Relaxed surfaces of NbW5B3 (Ima2)

Miller indices refer to the conventional cell with roughly a = 14.3 Å, b = 5.6 Å, c = 5.6 Å. A slab's termination, or an adsorbate's site, needn't be the most stable one. Unless it was free, the lattice is the bulk crystal's, which may come from another functional.

A (100) slab (12 B, 4 Nb and 20 W atoms), relaxed in r2SCAN+rVV10 with the first 12 atoms held:
36
Lattice="5.5759 0 0 0 5.5769 0 0 0 27.8586" pbc="T T F"
B 5.569 0.018 11.987
B 2.781 2.77 11.987
W 3.767 0.971 13.282
W 0.979 1.818 13.282
Nb 4.637 3.731 13.282
Nb 1.849 4.634 13.282
B 5.569 0.018 14.577
B 2.781 2.77 14.577
W 1.832 0.949 15.693
W 4.62 1.839 15.693
W 0.942 3.739 15.703
W 3.73 4.626 15.703
B 5.572 0 7.79
B 2.784 2.789 7.79
W 3.748 0.963 8.515
W 0.96 1.825 8.515
W 4.61 3.752 8.519
W 1.822 4.614 8.519
B 5.575 0.003 9.723
B 2.787 2.786 9.723
W 1.817 0.962 10.864
W 4.605 1.827 10.864
W 0.951 3.751 10.856
W 3.739 4.614 10.856
B 0 0.009 16.86
B 2.788 2.78 16.86
W 4.628 3.737 18.041
W 1.84 4.628 18.041
W 3.752 0.961 18.075
W 0.964 1.827 18.075
B 2.804 2.79 19.219
B 0.016 5.576 19.219
W 0.995 3.776 20.326
W 3.783 4.589 20.326
Nb 1.824 0.986 20.477
Nb 4.612 1.802 20.477

A (310) slab (18 B, 6 Nb and 30 W atoms), relaxed in r2SCAN+rVV10 with the first 18 atoms held:
54
Lattice="5.5759 0 0 -2.7879 11.0285 0 0 0 24.4757" pbc="T T F"
W 1.832 0.05 11.024
Nb -0.939 3.741 11.032
W 1.832 7.423 11.048
B -0.006 1.484 11.265
B -0.001 8.913 11.326
B 2.781 5.314 11.388
Nb 1.849 3.057 11.62
W -0.956 6.748 11.628
W 1.832 10.403 11.604
W -1.846 8.956 12.835
W 3.767 1.605 12.868
W 0.942 5.313 12.874
B 2.787 6.798 13.143
B -0.006 10.425 13.058
B -0.006 3.172 13.229
W 0.979 0.963 13.419
W 0.942 8.284 13.413
W 3.73 4.64 13.452
Nb -0.915 8.116 7.472
W 4.554 0.712 7.588
W 1.753 4.33 7.59
B 2.796 2.183 7.696
B -0.045 5.758 7.749
Nb 1.78 7.307 7.932
B 2.828 9.674 7.895
W 1.85 0.004 8.048
W 4.557 3.649 8.025
W 0.921 2.188 9.128
W 3.704 5.885 9.169
W 0.924 9.525 9.21
B 2.798 3.618 9.475
B 0.01 7.344 9.55
B -2.764 10.962 9.483
W 3.743 1.47 9.819
W 0.986 5.179 9.832
W -1.821 8.835 9.835
W 1.835 3.194 14.642
W -0.941 6.847 14.635
Nb 1.841 10.559 14.638
B 2.772 8.242 14.821
B -0.02 4.636 14.893
B 2.759 1.085 15.003
W 4.64 2.477 15.33
W 1.837 6.118 15.312
Nb -0.934 9.819 15.356
W 3.815 4.721 16.439
W 1.089 8.384 16.44
W 0.987 1.072 16.484
B 2.78 2.531 16.731
B -0.013 6.265 16.767
W -1.84 7.66 16.84
W 3.782 0.323 16.907
W 0.993 4.009 16.86
B 2.773 9.985 16.91

A (301) slab (18 B, 6 Nb and 30 W atoms), relaxed in r2SCAN+rVV10 with the first 18 atoms held:
54
Lattice="5.5769 0 0 2.7885 11.0273 0 0 0 24.4759" pbc="T T F"
W 3.739 8.409 11.024
W 3.739 1.024 11.062
W 6.548 4.745 11.067
B 5.595 6.955 11.26
B 2.788 10.572 11.337
B 2.77 3.153 11.407
W 0.949 1.705 11.635
Nb 3.731 5.404 11.634
W 6.526 9.078 11.611
W 4.626 10.523 12.841
W 4.626 3.139 12.879
W 1.818 6.859 12.884
B 2.77 9.07 13.076
B 2.788 1.659 13.154
B 5.595 5.268 13.224
W 4.628 0.165 13.428
W 1.839 3.82 13.452
Nb 4.634 7.519 13.451
B 5.633 2.776 7.596
W 3.799 4.148 7.588
W 6.573 7.778 7.606
W 0.964 0.421 7.655
B 2.777 6.337 7.69
B 5.52 9.921 7.778
Nb 3.84 1.16 7.937
W 6.613 4.834 8.025
W 3.761 8.483 8.056
W 1.835 2.554 9.147
W 4.638 6.261 9.125
W 7.416 9.925 9.185
B 2.752 4.814 9.512
B 5.565 1.02 9.645
B 5.556 8.454 9.551
Nb 4.631 3.293 9.833
W 1.835 6.97 9.828
W 4.637 10.63 9.856
W 0.96 1.595 14.644
W 3.75 5.24 14.65
W 6.563 8.937 14.646
B 2.8 0.154 14.886
B 5.598 3.738 14.97
B 2.796 7.336 15.042
W 3.707 2.31 15.28
W 6.497 5.956 15.327
Nb 3.698 9.661 15.347
W 4.514 0.08 16.438
W 1.801 3.758 16.45
W 4.609 7.399 16.477
B 5.574 2.32 16.649
B 2.797 5.982 16.709
B 5.596 9.521 16.8
W 4.564 4.48 16.885
W 7.348 8.144 16.904
Nb 1.864 0.84 17.014

A (510) slab (30 B, 10 Nb and 50 W atoms), relaxed in r2SCAN+rVV10 with the first 33 atoms held:
90
Lattice="5.5759 0 0 -2.7879 15.6855 0 0 0 27.5421" pbc="T T F"
W 3.73 7.942 11.617
Nb -0.939 13.213 11.624
B -0.006 15.463 11.92
W 0.942 7.154 12.023
W 1.832 1.908 12.079
B -0.006 9.319 12.174
W 4.62 1.116 12.487
W 0.979 11.512 12.5
B -0.001 3.293 12.694
W -0.956 5.469 12.902
W -1.809 10.759 12.888
B 2.781 12.952 13.215
W 1.832 4.678 13.31
W -1.846 15.117 13.365
B 2.781 6.808 13.468
Nb 1.849 9.058 13.765
W 0.942 14.329 13.772
B 2.787 0.814 13.972
W 3.73 2.985 14.172
Nb -0.939 8.256 14.179
B -0.006 10.506 14.476
W 0.942 2.197 14.578
W -0.956 12.636 14.634
B -0.006 4.362 14.729
W 1.832 11.845 15.042
W 0.979 6.555 15.056
B 2.787 14.021 15.249
W 3.767 5.802 15.443
W 4.62 0.512 15.457
B 2.781 7.995 15.77
W 3.73 10.16 15.921
W -0.956 15.406 15.865
B 2.781 1.851 16.023
W 3.696 5.916 7.66
W 0.972 5.146 7.952
B 0.038 13.539 7.968
W -0.995 15.486 8.019
B -0.04 7.215 8.087
W 1.023 9.355 8.447
W 1.898 14.67 8.359
Nb 4.576 3.369 8.571
B -0.014 1.178 8.674
W 3.797 8.566 8.712
Nb 1.808 2.584 8.948
B 2.825 10.762 8.947
W -1.811 12.917 9.057
B 2.779 4.773 9.401
W 1.032 12.123 9.354
W 1.834 6.96 9.519
B 0.006 14.292 9.677
W 3.703 0.819 9.938
W -0.946 6.075 9.989
B -0.019 8.291 10.225
W -0.912 10.464 10.31
W 0.995 0.017 10.402
B 0.005 2.15 10.465
W 0.948 4.35 10.789
W 1.845 9.635 10.8
B 2.793 11.746 10.905
W 3.762 3.58 11.18
Nb 1.843 13.991 11.193
B 2.775 5.755 11.395
Nb 1.836 4.109 16.324
W 0.946 9.399 16.339
B -0.002 11.611 16.575
Nb 4.615 3.313 16.727
W 0.973 13.755 16.714
B -0.003 5.567 17.07
W -0.948 7.673 17.136
W -1.874 12.956 17.164
B 2.802 15.165 17.393
W 0.991 1.622 17.52
W 1.865 6.833 17.637
B 2.781 9.031 17.767
W 3.692 0.784 17.987
W 1.777 11.206 18.088
B 2.788 3.052 18.314
W -0.997 10.457 18.418
B 0 12.54 18.416
W 3.832 5.152 18.51
W 0.956 4.334 18.839
Nb -0.981 14.803 18.929
B 0.038 6.492 18.969
W 0.874 8.719 19.14
Nb 1.855 13.929 19.206
B -0.005 0.511 19.307
W 3.808 7.878 19.494
B 2.746 9.819 19.519
W 4.579 2.6 19.589
W 1.796 1.859 19.896
